Relaxed structures from a DFT study of an O vacancy near the interface of SiO2 on Si(001)

They can include metastable forms and reference structures, such as a clean host or a free molecule. Learned potentials proposed many of the starting structures, and made any amorphous part.

A periodic cell (H6O85Si166), relaxed in HSE06:
257
Lattice="12.1738 0 0 0 12.1738 0 -0.3008 0.1299 29.8115" pbc="T T T"
O 0.979 8.349 0.039
O 5.991 6.062 0.148
Si 9.344 11.275 0.145
Si 2.478 8.974 0.415
O 10.386 10.092 0.486
Si 2.604 1.008 0.637
Si 11.736 7.684 0.643
Si 5.053 1.828 0.715
Si 11.881 3.866 0.728
Si 4.495 5.551 0.656
Si 7.471 6.626 0.709
Si 7.098 10.584 0.665
Si 9.492 3.267 0.928
O 9.89 0.301 1.062
Si 2.381 11.016 1.708
Si 3.523 7.345 1.835
Si 1.157 2.416 1.939
Si 10.907 9.444 1.923
Si 6.055 0.083 1.955
Si 12.1 5.848 1.973
Si 7.202 8.601 1.96
Si 4.784 3.705 2.073
Si 8.413 4.976 2.078
Si 9.662 1.396 2.258
Si 0.527 10.437 3.151
Si 4.175 11.539 3.217
Si 1.759 6.638 3.258
Si 5.324 8.008 3.26
Si 9.047 9.097 3.344
Si 7.782 0.695 3.438
Si 11.607 1.782 3.447
Si 2.897 3.162 3.352
Si 6.622 4.264 3.407
Si 10.26 5.556 3.401
Si 1.123 8.557 4.531
Si 3.537 1.229 4.585
Si 5.984 6.167 4.642
Si 10.891 3.677 4.694
Si 2.359 4.938 4.749
Si 4.759 9.785 4.674
Si 8.43 10.964 4.672
Si 12.125 12.108 4.728
Si 7.198 2.482 4.801
Si 9.657 7.346 4.769
Si 1.772 0.61 6.031
Si 5.327 1.837 6.034
Si 11.527 7.98 6.02
Si 2.918 9.149 5.985
Si 6.602 10.363 6.033
Si 10.254 11.561 6.044
Si 9.07 3.074 6.074
Si 0.517 4.312 6.061
Si 4.202 5.535 6.054
Si 7.798 6.729 6.054
Si 9.667 1.232 7.396
Si 1.138 2.458 7.375
Si 4.773 3.679 7.39
Si 8.43 4.903 7.41
Si 12.097 6.144 7.395
Si 3.563 7.355 7.391
Si 7.208 8.55 7.415
Si 10.876 9.761 7.416
Si 2.352 10.965 7.386
Si 5.983 12.195 7.386
Si 7.822 0.641 8.733
Si 11.489 1.861 8.743
Si 2.953 3.079 8.743
Si 10.267 5.527 8.747
Si 4.168 11.572 8.749
Si 6.602 4.273 8.756
Si 1.748 6.724 8.753
Si 5.388 7.94 8.771
Si 9.044 9.142 8.772
Si 0.524 10.397 8.758
Si -0.079 0.057 10.114
Si 3.558 1.246 10.091
Si 7.232 2.461 10.111
Si 10.893 3.696 10.102
Si 2.368 4.898 10.112
Si 5.986 6.092 10.13
Si 9.636 7.305 10.136
Si 1.117 8.55 10.09
Si 4.784 9.767 10.116
Si 8.434 10.998 10.095
Si 5.389 1.847 11.44
Si 2.944 9.138 11.435
Si 1.74 0.664 11.478
Si 9.061 3.105 11.461
Si 0.562 4.276 11.469
Si 4.167 5.494 11.514
Si 7.813 6.678 11.504
Si 11.477 7.926 11.456
Si 6.61 10.4 11.455
Si 10.257 11.629 11.451
Si 9.68 1.301 12.815
Si 4.803 3.638 12.842
Si -0.037 6.1 12.804
Si 3.528 7.347 12.842
Si 7.186 8.551 12.775
Si 10.832 9.769 12.76
Si 2.327 10.961 12.757
Si 5.997 12.227 12.82
Si 1.181 2.485 12.889
Si 8.443 4.864 12.913
Si 5.371 7.98 14.148
Si 8.988 9.201 14.103
Si 0.499 10.324 14.083
Si 4.137 11.554 14.112
Si 7.829 0.753 14.152
Si 11.493 1.904 14.211
Si 10.354 5.507 14.18
Si 1.735 6.696 14.239
Si 3.047 3.014 14.279
Si 6.575 4.225 14.27
Si 9.719 7.404 15.414
Si 8.372 11.068 15.42
Si -0.099 12.152 15.414
Si 5.976 6.168 15.473
Si 1.054 8.543 15.549
Si 4.771 9.786 15.526
Si 3.586 1.097 15.608
Si 10.923 3.714 15.639
Si 2.505 4.897 15.594
Si 7.15 2.395 15.738
Si 7.942 6.6 16.632
Si 6.439 10.928 16.749
Si 10.281 11.429 16.71
Si 1.779 0.099 16.8
Si 2.838 9.35 16.807
Si 8.883 3.564 16.887
Si 0.691 4.321 16.927
Si 11.25 8.454 16.868
Si 5.536 1.042 16.969
Si 4.311 5.576 17.002
O 8.288 5.075 17.109
O 10.736 9.949 17.235
O 2.327 10.816 17.306
O 0.413 5.767 17.618
H 4.801 4.349 17.697
H 10.034 0.134 17.884
O 7.848 7.639 17.886
O 3.091 8.42 18.146
O 6.875 10.162 18.146
O 1.284 0.759 18.202
O 1.07 3.335 18.171
O 9.2 3.119 18.433
O 11.338 7.831 18.374
Si 4.161 7.299 18.646
Si 11.704 6.34 18.839
Si 7.035 8.688 18.796
Si 1.606 2.089 19.041
O 10.372 5.456 18.979
O 5.552 8.072 18.96
Si 4.621 1.326 19.178
O 3.218 2.182 19.233
Si 9.669 4.148 19.602
O 4.328 12.005 19.776
O 5.673 2.089 20.147
O 3.738 6.708 20.123
O 0.387 6.338 20.186
O 7.852 8.845 20.177
O 0.803 1.99 20.445
O 10.765 3.395 20.48
O 8.431 4.656 20.478
H 2.132 11.004 20.573
O 6.104 5.747 20.822
Si 3.461 11.399 21.03
O 10.623 0.86 21.149
O 8.039 1.453 21.103
H 2.379 7.98 21.085
Si 11.553 2.195 21.182
O 8.759 11.135 21.174
Si 4.719 6.362 21.388
Si 6.576 2.005 21.483
Si 8.129 9.69 21.527
Si 7.279 4.916 21.552
Si 9.151 0.432 21.683
Si 0.526 6.947 21.669
O 1.677 8.072 21.733
O 4.204 10.125 21.69
O 6.72 3.496 22.086
O 11.304 7.613 22.106
O 3.346 0.392 22.151
O 5.037 7.715 22.197
O 4.029 5.231 22.307
O 6.718 9.817 22.286
O 9.169 8.98 22.515
O 5.872 1.055 22.597
O 0.826 5.684 22.632
Si 5.232 9.271 22.581
O 11.777 2.654 22.716
O 7.759 5.779 22.835
Si 4.352 1.128 23.171
O 3.939 2.681 23.195
O 9.984 4.577 23.236
O 9.091 0.541 23.298
Si 10.36 8.208 23.254
Si 3.909 4.234 23.576
Si 11.024 3.515 23.861
Si 8.948 5.614 23.919
O 9.699 7.023 24.148
Si 1.113 5.31 24.166
O 11.243 9.144 24.244
O 5.001 9.448 24.18
O 2.491 4.505 24.28
O 11.311 0.269 24.597
O 4.267 0.38 24.61
Si 9.858 0.957 24.65
O -0.049 4.323 24.722
O 5.073 4.543 24.664
O 10.129 2.541 24.783
O 1.177 6.667 25.022
O 1.702 12.001 24.974
O 4.822 7.084 25.125
O 8.418 5.044 25.33
Si 5.445 8.538 25.447
O 7.067 8.533 25.611
Si 0.261 12.142 25.697
Si 3.122 12.276 25.715
Si 4.973 5.65 25.84
O 9.012 0.498 25.924
Si 11.183 9.365 25.855
O 9.601 9.438 26.154
O -0.206 10.713 26.334
Si 1.141 7.38 26.467
O 2.26 8.548 26.5
O 3.016 1.458 26.602
O 11.874 8.108 26.625
Si 8.078 9.27 26.647
O 0.424 1.239 26.733
O 6.306 5.787 26.725
O 3.31 11.039 26.737
Si 7.735 5.047 26.792
O 3.715 5.279 26.758
O 4.812 9.008 26.865
O 7.466 10.754 26.857
Si 8.241 12.126 27.215
O 7.34 3.562 27.282
Si 3.32 9.507 27.253
Si 1.727 1.94 27.458
O 1.817 3.567 27.587
O 1.42 6.219 27.58
O 7.188 1.029 27.769
Si 2.521 5.031 27.799
O 8.72 5.836 27.814
O 8.158 8.438 28.026
O 9.288 11.797 28.401
Si 7.103 2.486 28.462
Si 8.74 7.139 28.814
O 3.016 9.404 28.842
O 1.747 1.263 28.915
H -0.194 4.244 29.131
O 5.647 2.487 29.205
H 6.024 10.482 29.229
O 3.188 5.175 29.267
O 10.271 7.424 29.332
O 8.321 2.765 29.483

A periodic cell (H12O171Si332, charge +2), relaxed in HSE06:
515
Lattice="12.1738 12.1738 0 -12.1738 12.1738 0 -0.3008 0.1299 29.8115" pbc="T T T"
O 0.961 8.326 0.028
O 0.968 20.494 0.02
O 5.994 6.097 0.127
Si -2.785 11.246 0.09
Si 9.38 11.288 0.149
O 5.965 18.254 0.127
O 3.814 13.544 0.241
Si 2.453 8.962 0.404
Si 2.47 21.069 0.4
O -1.704 10.152 0.539
O -1.72 22.314 0.514
Si 4.495 5.631 0.627
Si -0.46 7.697 0.645
Si -5.023 10.524 0.591
Si 2.263 13.095 0.558
Si 4.483 17.713 0.642
Si -0.346 3.944 0.738
Si -4.72 6.622 0.677
Si 7.139 10.584 0.657
Si 5.286 14.094 0.711
Si -4.687 18.815 0.682
Si -0.446 19.855 0.658
Si -10.409 12.913 0.822
Si -0.157 16.122 0.798
Si -2.668 3.299 0.933
O -2.4 12.542 0.948
Si -6.357 14.266 0.919
Si -2.469 15.511 0.893
O 9.917 12.513 1.052
Si 2.319 10.981 1.695
Si 3.516 7.371 1.845
Si -9.884 10.855 1.79
Si 3.518 19.494 1.845
Si -4.969 8.584 1.948
Si 7.211 8.601 1.949
Si -6.05 12.177 1.918
Si 6.102 12.253 1.941
Si -1.276 21.603 1.942
Si -0.094 5.888 2
Si -1.25 9.441 1.963
Si 1.149 14.595 1.996
Si -7.422 15.952 2.049
Si -3.733 17.137 2.006
Si -0.058 18.073 2.036
Si 0.932 2.487 2.055
Si -3.785 4.989 2.069
Si 4.816 15.906 2.084
Si -2.507 13.595 2.192
Si 9.616 13.585 2.254
Si -6.85 8.006 3.247
Si 5.328 8.024 3.249
Si 0.531 10.408 3.193
Si -8.016 11.592 3.175
Si 4.167 11.556 3.159
Si 2.889 3.074 3.314
Si 1.759 6.64 3.26
Si -3.134 9.092 3.341
Si 1.772 18.825 3.301
Si 0.464 22.549 3.259
Si -1.943 5.566 3.407
Si 9.035 9.093 3.354
Si -4.35 12.882 3.441
Si -0.589 13.934 3.449
Si 2.935 15.31 3.353
Si -5.512 16.442 3.388
Si 6.626 16.461 3.433
Si -1.928 17.723 3.406
Si 7.773 12.857 3.461
Si -0.705 1.793 3.571
Si 5.979 6.173 4.623
Si 1.128 8.54 4.562
Si -7.429 9.794 4.634
Si 4.748 9.808 4.645
Si -8.643 13.386 4.606
Si 3.549 13.386 4.584
Si 1.119 20.699 4.608
Si 2.344 4.901 4.703
Si -6.193 6.181 4.661
Si -3.738 10.955 4.672
Si 8.432 10.96 4.689
Si -0.048 12.101 4.739
Si -1.3 15.836 4.691
Si 2.363 17.086 4.747
Si -1.345 3.717 4.758
Si -2.531 7.351 4.781
Si -4.986 14.655 4.794
Si 7.189 14.659 4.809
Si -2.529 19.51 4.773
Si -0.074 24.279 4.775
Si 4.193 5.508 6.022
Si -0.655 7.972 6.03
Si 2.93 9.15 5.985
Si -5.588 10.378 6.015
Si 6.586 10.366 6.027
Si 1.777 12.78 6.03
Si -6.846 14.012 6.041
Si 5.324 14.004 6.042
Si 2.927 21.336 6.001
Si 0.512 4.307 6.061
Si -4.385 6.739 6.072
Si 10.234 11.548 6.085
Si -1.919 11.56 6.052
Si -10.415 12.779 6.053
Si -3.112 15.243 6.079
Si 9.027 15.254 6.121
Si 0.511 16.47 6.055
Si 4.195 17.704 6.06
Si -4.384 18.893 6.057
Si -0.671 20.128 6.054
Si 1.131 2.461 7.385
Si -3.768 4.914 7.44
Si -0.076 6.14 7.401
Si 3.559 7.338 7.371
Si 7.189 8.546 7.408
Si -4.981 8.563 7.414
Si -1.306 9.756 7.423
Si -9.823 10.964 7.406
Si 2.35 10.961 7.387
Si -6.198 12.194 7.389
Si 5.979 12.192 7.393
Si -2.516 13.401 7.401
Si 9.653 13.405 7.42
Si 1.136 14.623 7.375
Si 4.768 15.849 7.396
Si -7.409 15.853 7.39
Si -3.754 17.069 7.414
Si -0.084 18.292 7.407
Si 3.565 19.527 7.396
Si -1.31 21.919 7.441
Si 2.947 3.079 8.749
Si -4.358 12.812 8.738
Si 7.809 12.808 8.749
Si -0.689 14.03 8.744
Si 2.946 15.25 8.746
Si -0.692 1.858 8.755
Si -1.91 5.521 8.754
Si 1.749 6.724 8.751
Si -6.791 7.941 8.779
Si 5.377 7.924 8.766
Si -3.141 9.146 8.774
Si 0.521 10.396 8.758
Si -8.009 11.577 8.761
Si 4.163 11.569 8.753
Si -5.581 16.443 8.76
Si 6.583 16.447 8.776
Si -1.916 17.686 8.756
Si 1.743 18.897 8.753
Si -3.15 21.304 8.779
Si 0.517 22.564 8.771
Si -1.286 3.694 10.111
Si 2.363 4.9 10.115
Si -2.545 7.305 10.135
Si 1.115 8.549 10.089
Si -7.396 9.767 10.122
Si 4.773 9.757 10.111
Si -3.746 10.997 10.101
Si 8.423 10.989 10.102
Si -12.259 12.227 10.122
Si -0.084 12.227 10.116
Si -8.621 13.423 10.099
Si 3.552 13.417 10.093
Si -4.951 14.631 10.115
Si 7.223 14.632 10.121
Si -1.287 15.86 10.109
Si 2.364 17.071 10.114
Si -6.195 18.261 10.134
Si 5.976 18.269 10.142
Si -2.549 19.469 10.139
Si 1.113 20.718 10.096
Si 2.938 9.136 11.439
Si -6.79 14.021 11.448
Si 5.381 14.017 11.446
Si 2.938 21.311 11.441
Si -3.12 3.102 11.467
Si 0.559 4.274 11.473
Si 4.161 5.492 11.519
Si -4.365 6.674 11.508
Si -0.703 7.927 11.453
Si -5.57 10.398 11.461
Si 6.597 10.389 11.457
Si -1.922 11.627 11.454
Si 10.247 11.622 11.453
Si -10.439 12.836 11.483
Si 1.736 12.834 11.479
Si -3.12 15.273 11.466
Si 0.558 16.446 11.47
Si 4.158 17.669 11.522
Si -4.368 18.843 11.51
Si -0.706 20.096 11.456
Si -0.042 6.102 12.802
Si 3.522 7.346 12.846
Si -4.992 8.548 12.779
Si 7.178 8.544 12.778
Si -1.346 9.768 12.761
Si -9.851 10.962 12.762
Si 2.323 10.96 12.761
Si -6.183 12.225 12.824
Si 5.988 12.22 12.82
Si -2.5 13.47 12.818
Si 9.671 13.468 12.816
Si -7.377 15.812 12.849
Si 4.798 15.81 12.845
Si -0.043 18.273 12.802
Si 3.522 19.521 12.848
Si -1.349 21.939 12.761
Si 1.178 2.484 12.892
Si -3.736 4.86 12.917
Si 1.179 14.655 12.888
Si -3.736 17.031 12.919
Si -3.19 9.2 14.105
Si 8.98 9.197 14.104
Si 0.494 10.323 14.085
Si -8.041 11.555 14.118
Si 4.134 11.552 14.117
Si 0.492 22.497 14.082
Si -0.687 1.899 14.205
Si -1.824 5.507 14.177
Si 1.728 6.695 14.24
Si -6.807 7.979 14.152
Si 5.365 7.975 14.153
Si -4.351 12.924 14.154
Si 7.819 12.921 14.151
Si -0.683 14.074 14.207
Si -1.823 17.68 14.18
Si 1.728 18.869 14.238
Si -9.132 15.187 14.286
Si 3.044 15.184 14.281
Si -5.605 16.395 14.277
Si 6.569 16.394 14.274
Si -2.46 7.403 15.415
Si -3.806 11.067 15.422
Si 8.366 11.065 15.419
Si -0.102 12.152 15.414
Si -2.462 19.576 15.415
Si -0.105 24.325 15.412
Si -6.202 6.164 15.475
Si 1.048 8.542 15.55
Si -7.407 9.786 15.528
Si 4.768 9.783 15.528
Si -6.204 18.337 15.481
Si 1.047 20.717 15.545
Si -1.257 3.709 15.628
Si 2.497 4.897 15.596
Si -8.588 13.272 15.617
Si 3.591 13.27 15.615
Si -1.247 15.885 15.632
Si 2.501 17.069 15.587
Si -5.031 14.564 15.741
Si 7.14 14.561 15.742
Si -4.235 6.595 16.632
Si -4.235 18.767 16.638
Si -1.896 11.431 16.712
Si 10.275 11.431 16.709
Si 2.834 9.348 16.805
Si -9.344 9.351 16.802
Si -5.739 10.93 16.752
Si 6.437 10.924 16.752
Si -10.4 12.272 16.799
Si 1.781 12.272 16.796
Si -3.294 3.558 16.876
Si 0.678 4.317 16.92
Si -0.929 8.454 16.869
Si -3.287 15.73 16.871
Si 0.695 16.491 16.925
Si -0.929 20.63 16.864
Si 4.303 5.573 17.007
Si -6.642 13.216 16.987
Si 5.532 13.209 16.99
Si 4.305 17.745 16.997
O -3.887 5.068 17.102
O -3.884 17.239 17.102
O -1.442 9.95 17.231
O -1.444 22.124 17.23
O -9.853 10.816 17.303
O 2.324 10.815 17.299
O 0.384 5.765 17.6
O 0.413 17.94 17.606
H -7.385 16.516 17.697
H 4.79 16.515 17.691
O -4.328 7.634 17.885
H -2.144 12.31 17.884
H 10.026 12.311 17.881
O -4.327 19.801 17.895
O 3.085 8.418 18.141
O -5.299 10.16 18.143
O 6.879 10.155 18.144
O 3.077 20.589 18.135
O 1.055 3.336 18.167
O -10.9 12.934 18.197
O 1.294 12.937 18.196
O 1.091 15.513 18.17
O -2.966 3.11 18.415
O -0.844 7.832 18.374
O -2.95 15.279 18.408
O -0.834 20.007 18.367
Si 4.155 7.301 18.647
Si 4.151 19.471 18.633
Si -0.481 6.339 18.834
Si -5.146 8.683 18.789
Si 7.034 8.682 18.798
Si -0.466 18.516 18.829
O -6.632 8.072 18.937
Si 1.596 2.091 19.035
O -1.818 5.463 18.988
O 5.548 8.072 18.957
Si 1.618 14.262 19.041
O -1.799 17.634 18.968
Si -7.561 13.514 19.201
Si 4.627 13.484 19.215
O -8.967 14.363 19.226
O 3.228 14.349 19.255
Si -2.513 4.14 19.59
Si -2.5 16.317 19.576
O -7.849 12.028 19.819
O 4.318 11.995 19.816
O 3.728 6.721 20.127
O 3.73 18.89 20.114
O 0.398 6.333 20.167
O -4.345 8.838 20.178
O 7.846 8.843 20.182
O 5.688 14.224 20.191
O -6.536 14.3 20.179
O 0.398 18.518 20.17
O 0.802 1.988 20.442
O 0.8 14.153 20.434
O -3.762 16.813 20.423
O -1.412 3.391 20.464
O -3.768 4.619 20.455
O -1.406 15.575 20.463
H -10.033 11.005 20.618
H 2.131 10.992 20.631
O -6.088 17.913 20.789
O 6.088 17.917 20.787
H 2.446 20.112 21.035
H 2.407 7.957 21.076
O -3.474 11.163 21.117
O 8.704 11.168 21.139
Si -8.7 11.393 21.069
Si 3.467 11.378 21.077
O -1.572 13.044 21.127
O 10.623 13.025 21.129
O -4.157 13.662 21.08
Si -0.628 2.19 21.166
O 8.057 13.672 21.214
Si -0.625 14.368 21.161
Si 4.714 6.356 21.381
Si 4.713 18.532 21.373
Si -4.911 4.921 21.526
Si -4.049 9.705 21.509
Si 8.129 9.708 21.518
Si -5.609 14.215 21.5
Si 6.57 14.191 21.545
Si -4.891 17.108 21.509
Si 0.544 6.941 21.649
Si -3.054 12.622 21.639
Si 0.563 19.156 21.638
O 1.71 8.048 21.73
O -7.939 10.111 21.694
O 4.22 10.093 21.706
Si 9.164 12.601 21.699
O 1.754 20.237 21.69
O -0.841 7.629 22.082
O -5.443 15.705 22.101
O 6.685 15.701 22.107
O -0.8 19.899 22.055
O -7.127 7.697 22.201
O 5.053 7.688 22.216
O -8.809 12.521 22.23
O 3.368 12.516 22.226
O 4.023 5.224 22.301
O -5.433 9.79 22.325
O 6.736 9.791 22.317
O 4.02 17.402 22.291
O -2.949 9.046 22.466
O -2.953 21.231 22.493
O 0.821 5.67 22.613
Si -6.926 9.25 22.591
Si 5.248 9.245 22.599
O -6.296 13.268 22.632
O 0.806 17.9 22.626
O -0.417 2.652 22.702
O 5.873 13.254 22.676
O -0.387 14.833 22.691
O -4.373 18.021 22.743
O -4.41 5.818 22.777
O -2.175 4.628 23.192
Si -1.788 8.244 23.213
Si -7.813 13.313 23.213
Si 4.343 13.31 23.229
O -8.27 14.853 23.198
O 3.896 14.854 23.177
O -2.178 16.765 23.178
Si -1.755 20.455 23.209
O 9.195 12.619 23.321
O -3.123 12.71 23.257
Si 3.896 4.235 23.57
Si 3.888 16.407 23.558
Si -1.17 3.538 23.824
Si -1.151 15.699 23.821
Si -3.183 17.853 23.821
Si -3.221 5.665 23.858
Si 1.099 5.307 24.149
O -2.479 7.073 24.1
Si 1.099 17.502 24.15
O -2.402 19.238 24.065
O -0.91 9.16 24.225
O -7.177 9.416 24.195
O 5.014 9.418 24.202
O -0.892 21.369 24.242
O 2.487 4.524 24.292
O 2.474 16.695 24.264
O -0.854 12.426 24.463
Si -2.3 13.125 24.57
O -2.11 2.583 24.727
O -0.06 4.314 24.706
O -7.88 12.622 24.691
O 4.248 12.639 24.708
O 11.388 12.571 24.727
Si 9.891 13.157 24.664
O -2.055 14.712 24.723
O -0.068 16.515 24.699
O -7.106 16.693 24.659
O 5.052 16.694 24.654
O 1.141 6.67 25.001
O 1.706 11.996 24.982
O 1.178 18.849 25.023
O -10.437 12.078 25.088
O 4.85 7.052 25.164
O -3.741 17.338 25.24
O 4.801 19.224 25.157
O -3.759 5.112 25.272
Si -6.738 8.501 25.458
Si 5.458 8.515 25.47
O -5.115 8.506 25.629
O 7.082 8.515 25.647
Si 0.229 12.157 25.614
Si 4.984 5.606 25.849
Si -0.995 9.377 25.832
Si -11.875 12.161 25.818
Si -9 12.295 25.803
Si 3.091 12.279 25.778
Si 4.951 17.777 25.848
O -3.082 12.64 25.882
O 9.046 12.701 25.94
Si -0.975 21.546 25.855
O -2.582 9.419 26.129
O -2.56 21.618 26.142
O -0.248 10.749 26.296
Si 1.127 7.372 26.448
O -0.19 22.885 26.374
O 2.276 8.507 26.503
Si 1.137 19.544 26.471
O 2.256 20.715 26.527
O -0.294 8.134 26.622
Si -4.101 9.277 26.632
Si 8.094 9.293 26.647
O 0.318 13.478 26.59
O -0.3 20.282 26.626
Si -4.414 5.075 26.737
O 3.308 11.001 26.74
Si -4.363 17.279 26.71
O 6.287 17.901 26.733
O 3.723 5.225 26.771
O -4.702 10.778 26.82
O 7.484 10.779 26.839
O -8.822 11.02 26.775
O -9.08 13.593 26.796
O 2.91 13.556 26.766
O 3.697 17.384 26.768
O -5.861 17.866 26.75
O -7.354 8.971 26.888
O 4.823 8.981 26.89
O 0.494 1.159 26.981
Si -3.831 12.091 27.172
Si 8.277 12.133 27.215
O -4.578 15.74 27.151
O 7.477 15.733 27.207
Si -8.84 9.481 27.268
Si 3.324 9.476 27.255
O 1.399 6.185 27.547
Si 1.556 14.096 27.474
Si -10.375 14.088 27.617
O 1.749 15.717 27.627
O 1.415 18.379 27.58
O 1.844 3.534 27.711
O -3.418 18.097 27.743
Si 2.52 5.031 27.806
O -3.452 5.895 27.761
O -4.765 13.244 27.823
O 7.246 13.218 27.799
Si 2.491 17.166 27.804
O -4.023 8.496 28.047
O -3.989 20.684 28.058
O -2.792 11.668 28.337
O 9.326 11.781 28.399
Si -4.591 14.739 28.389
Si 7.262 14.705 28.421
Si -3.451 7.166 28.791
O 3.007 9.376 28.845
Si -3.422 19.351 28.792
O -9.152 9.396 28.865
O 1.263 13.402 28.913
H -0.168 4.213 29.154
H -6.16 10.466 29.191
H 6.076 10.498 29.212
O -10.276 13.469 29.153
O -3.273 15.061 29.239
H -0.083 16.485 29.195
O 3.182 5.232 29.271
O -1.93 7.444 29.345
O 5.871 14.803 29.258
O 3.164 17.331 29.274
O -1.901 19.602 29.35
O -5.871 14.91 29.428
O 8.524 14.979 29.389
